Relaxed crystal structures

Ba5Zr2P3 (P4/mmm), relaxed in r2SCAN:
{"group": "P4/mmm", "cell": {"a": 4.87, "c": 16.039}, "sites": [["Ba", "1a", 0, 0, 0], ["Ba", "2g", 0, 0, 0.3133], ["Ba", "2h", 0.5, 0.5, 0.1743], ["Zr", "2e", 0, 0.5, 0.5], ["P", "1b", 0, 0, 0.5], ["P", "2h", 0.5, 0.5, 0.3904]]}

Ba5Zr2P3 (I4/mmm), relaxed in r2SCAN:
{"group": "I4/mmm", "cell": {"a": 4.397, "c": 40.211}, "sites": [["P", "2a", 0, 0, 0], ["Ba", "2b", 0, 0, 0.5], ["Ba", "4e", 0, 0, 0.077], ["Ba", "4e", 0, 0, 0.329], ["P", "4e", 0, 0, 0.2098], ["Zr", "4d", 0, 0.5, 0.25]]}

Ba5Zr2P3 (P-6m2), relaxed in r2SCAN:
{"group": "P-6m2", "cell": {"a": 7.57, "c": 35.206}, "sites": [["P", "1a", 0, 0, 0], ["P", "3j", 0.5009, 0.4991, 0], ["Zr", "2h", "1/3", "2/3", 0.0445], ["Zr", "6n", 0.8317, 0.1683, 0.0476], ["P", "2i", "2/3", "1/3", 0.088], ["P", "6n", 0.1686, 0.8314, 0.0876], ["Ba", "2g", 0, 0, 0.1449], ["Ba", "2g", 0, 0, 0.2583], ["Ba", "2g", 0, 0, 0.3782], ["Ba", "1b", 0, 0, 0.5], ["Ba", "2h", "1/3", "2/3", 0.1487], ["Ba", "2h", "1/3", "2/3", 0.261], ["Ba", "2h", "1/3", "2/3", 0.3799], ["Ba", "1d", "1/3", "2/3", 0.5], ["Ba", "2i", "2/3", "1/3", 0.1773], ["Ba", "2i", "2/3", "1/3", 0.3138], ["Ba", "2i", "2/3", "1/3", 0.4381]]}

Ba5Zr2P3 (Pc), relaxed in r2SCAN:
{"group": "Pc", "cell": {"a": 22.513, "b": 4.366, "c": 8.31, "beta": 87.75}, "sites": [["Zr", "2a", 0, 0.0006, 0], ["Zr", "2a", -0.0035, 0.5007, 0.2504], ["P", "2a", 0.0729, 0.5003, -0.0077], ["P", "2a", 0.9228, 0.0014, 0.2582], ["Ba", "2a", 0.14, 0.0009, 0.2352], ["Ba", "2a", 0.8547, 0.5063, 0.0158], ["Ba", "2a", 0.3427, 0.257, 0.9555], ["P", "2a", 0.419, 0.2441, 0.2744], ["Ba", "2a", 0.4961, 0.2556, 0.5928], ["Ba", "2a", 0.6763, 0.2139, 0.2741]]}

Ba5Zr2P3 (P21/c), relaxed in r2SCAN:
{"group": "P2_1/c", "cell": {"a": 45.849, "b": 4.528, "c": 8.167, "beta": 83.99}, "sites": [["Zr", "4e", 0.0257, 0.2492, -0.0151], ["Zr", "4e", 0.0265, 0.75, 0.2344], ["P", "4e", 0.0668, 0.7489, -0.0393], ["Ba", "4e", 0.0968, 0.2506, 0.1931], ["Ba", "4e", 0.1981, 0.5047, -0.1247], ["P", "4e", 0.2357, 0.4974, 0.1834], ["Ba", "4e", 0.2733, 0.5013, 0.492], ["Ba", "4e", 0.3737, 0.4994, 0.0982], ["P", "4e", 0.4113, 0.5009, 0.4066], ["Ba", "4e", 0.4489, 0.4996, 0.7154]]}

Ba5Zr2P3 (P2/m), relaxed in r2SCAN:
{"group": "P2/m", "cell": {"a": 45.159, "b": 4.481, "c": 8.242, "beta": 93.28}, "sites": [["P", "1a", 0, 0, 0], ["P", "1c", 0, 0, 0.5], ["Zr", "2n", 0.0351, 0.5, 0.0091], ["Zr", "2n", 0.0351, 0.5, 0.5127], ["Zr", "2m", 0.0367, 0, 0.2615], ["Zr", "2m", 0.0367, 0, 0.7614], ["P", "2n", 0.0725, 0.5, 0.2725], ["P", "2n", 0.0736, 0.5, 0.773], ["Ba", "2m", 0.1075, 0, 0.0333], ["Ba", "2m", 0.1075, 0, 0.5349], ["Ba", "2m", 0.1992, 0, 0.2887], ["Ba", "2n", 0.193, 0.5, 0.787], ["Ba", "2m", 0.286, 0, 0.6316], ["Ba", "2n", 0.2866, 0.5, 0.1298], ["P", "2m", 0.324, 0, 0.3139], ["P", "2n", 0.3243, 0.5, 0.8135], ["Ba", "2m", 0.3622, 0, 0.9968], ["Ba", "2n", 0.3621, 0.5, 0.4968], ["Ba", "2m", 0.462, 0, 0.3168], ["Ba", "2n", 0.462, 0.5, 0.8168], ["P", "1d", 0.5, 0, 0], ["P", "1h", 0.5, 0.5, 0.5]]}

Ba5Zr2P3 (Imma), relaxed in r2SCAN:
{"group": "Imma", "cell": {"a": 21.394, "b": 6.223, "c": 11.576}, "sites": [["Zr", "8f", 0.0795, 0, 0], ["P", "4e", 0, 0.25, 0.114], ["P", "8i", 0.1257, 0.25, 0.8324], ["Ba", "4e", 0, 0.25, 0.6941], ["Ba", "8i", 0.1305, 0.25, 0.2714], ["Ba", "8i", 0.2649, 0.25, 0.9024]]}

Ba5Zr2P3 (P3m1), relaxed in r2SCAN:
{"group": "P3m1", "cell": {"a": 4.47, "c": 23.742}, "sites": [["Zr", "1b", "1/3", "2/3", 0.034], ["Zr", "1c", "2/3", "1/3", 0.9509], ["P", "1c", "2/3", "1/3", 0.0619], ["P", "1b", "1/3", "2/3", 0.9226], ["Ba", "1a", 0, 0, 0.1486], ["Ba", "1a", 0, 0, 0.8362], ["Ba", "1c", "2/3", "1/3", 0.3427], ["P", "1a", 0, 0, 0.4173], ["Ba", "1b", "1/3", "2/3", 0.4913], ["Ba", "1c", "2/3", "1/3", 0.6709]]}

Ba5Zr2P3 (P-1), relaxed in r2SCAN:
{"group": "P-1", "cell": {"a": 4.374, "b": 8.298, "c": 44.86, "alpha": 92.76, "beta": 91.02, "gamma": 90.05}, "sites": [["Ba", "2i", 0.2088, 0.1892, 0.2916], ["Ba", "2i", 0.2248, 0.8623, 0.3681], ["Ba", "2i", 0.2424, 0.5846, 0.4588], ["Ba", "2i", 0.242, 0.8631, 0.9525], ["Ba", "2i", 0.2445, 0.3635, 0.9526], ["Ba", "2i", 0.2579, 0.9154, 0.5413], ["Ba", "2i", 0.272, 0.6363, 0.6318], ["Ba", "2i", 0.2833, 0.4246, 0.1908], ["Ba", "2i", 0.2827, 0.9236, 0.1907], ["Ba", "2i", 0.284, 0.3105, 0.7092], ["Zr", "2i", 0.2302, 0.5946, 0.8819], ["Zr", "2i", 0.2305, 0.0951, 0.8819], ["Zr", "2i", 0.2705, 0.1558, 0.1204], ["Zr", "2i", 0.2697, 0.6555, 0.1203], ["P", "2i", 0.2222, 0.5262, 0.3295], ["P", "2i", 0.2227, 0.8349, 0.843], ["P", "2i", 0.2236, 0.3346, 0.8429], ["P", "2i", 0.2629, 0.3953, 0.0815], ["P", "2i", 0.2625, 0.8958, 0.0815], ["P", "2i", 0.283, 0.974, 0.6702]]}
